Relaxed structures from a DFT study of the aqueous cleavage of the Si-N bond of Si(NH2)3-NHSiH3 (a cluster model of silicon nitride) by water (helped by NH3); 3 further explicit waters

They can include metastable forms and fragments. Learned potentials proposed many of the starting structures.

The reactants' complex (21 H, 5 N, 4 O and 2 Si atoms, singlet), relaxed in B3LYP-D4 in a continuum of water:
32
pbc="F F F"
N 1.254 -3.003 -0.399
Si 0.157 -1.761 0.042
N -0.37 -1.508 1.674
N -1.305 -2.097 -0.834
N 0.977 -0.309 -0.386
Si 2.155 -0.077 -1.627
O -1.868 2.133 -0.569
N 0.904 1.918 2.361
O -2.268 0.656 1.767
O 0.588 3.277 0.005
O -1.696 0.141 -2.501
H 0.935 -3.966 -0.474
H 2.223 -2.972 -0.088
H -0.908 -2.259 2.108
H 0.333 -1.182 2.338
H -1.293 -2.87 -1.499
H -2.178 -2.12 -0.307
H 0.618 0.551 0.027
H 3.449 -0.738 -1.311
H 2.397 1.384 -1.754
H 1.712 -0.6 -2.947
H -2.124 1.173 0.941
H -0.971 2.528 -0.453
H 1.618 1.185 2.37
H 1.087 2.518 3.168
H 0.005 1.458 2.525
H -1.776 1.458 -1.282
H -1.614 -0.083 1.719
H 1.308 3.031 -0.595
H 0.777 2.784 0.865
H -2.548 0.022 -2.946
H -1.58 -0.674 -1.937

The products' complex (21 H, 5 N, 4 O and 2 Si atoms, singlet), relaxed in B3LYP-D4 in a continuum of water:
32
pbc="F F F"
N -2.149 0.403 -0.58
Si -0.203 -0.164 -0.762
N -0.729 -1.808 -0.565
N 1.655 -0.829 -1.046
N 2.111 -0.882 2.016
Si 1.453 -2.016 3.132
O -1.137 0.745 2.683
N -2.219 1.804 -3.531
O 0.234 0.782 0.471
O -0.135 0.459 -2.308
O 2.299 2.349 0.219
H -2.506 0.159 0.348
H -2.231 1.419 -0.657
H 2.993 -0.43 2.254
H -0.063 -2.544 -0.35
H 2.261 -0.059 -1.34
H 1.743 -1.562 -1.755
H 1.462 -0.2 1.591
H 2.471 -3.061 3.414
H 0.258 -2.639 2.513
H 1.029 -1.459 4.451
H -0.62 0.777 1.812
H 2.043 -1.186 -0.161
H 3.059 1.822 0.503
H -2.506 2.661 -3.05
H -3.068 1.248 -3.662
H -1.751 1.492 2.638
H -1.912 2.087 -4.465
H -0.921 0.936 -2.7
H -2.792 -0.002 -1.268
H -1.633 -2.03 -0.157
H 1.503 1.727 0.313

An intermediate (21 H, 5 N, 4 O and 2 Si atoms, singlet), relaxed in B3LYP-D4 in a continuum of water:
32
pbc="F F F"
N 0.715 1.142 0.531
Si 0.446 -0.056 -0.757
N -0.308 1.251 -1.852
N -1.07 -0.986 -0.824
N 1.778 -0.44 -1.857
Si 3.22 -1.302 -1.506
O -1.283 1.161 2.45
N -0.117 -1.373 2.824
O -2.441 2.564 -0.906
O -3.142 0.307 0.557
O 1.124 -1.301 0.446
H 1.51 0.95 1.138
H 0.779 2.109 0.218
H -0.631 0.875 -2.747
H 0.37 1.975 -2.103
H -1.027 -1.969 -0.564
H -1.599 -0.909 -1.692
H 1.775 0.05 -2.749
H 4.01 -0.761 -0.364
H 4.098 -1.219 -2.71
H 3.015 -2.752 -1.229
H -2.069 0.887 1.923
H -0.568 1.226 1.744
H 0.537 -1.453 3.609
H -0.631 -0.462 2.875
H -0.783 -2.15 2.867
H -2.106 3.235 -0.294
H -1.599 2.068 -1.25
H -3.062 1.163 0.072
H -2.407 -0.228 0.139
H 1.058 -2.211 0.124
H 0.411 -1.389 1.888
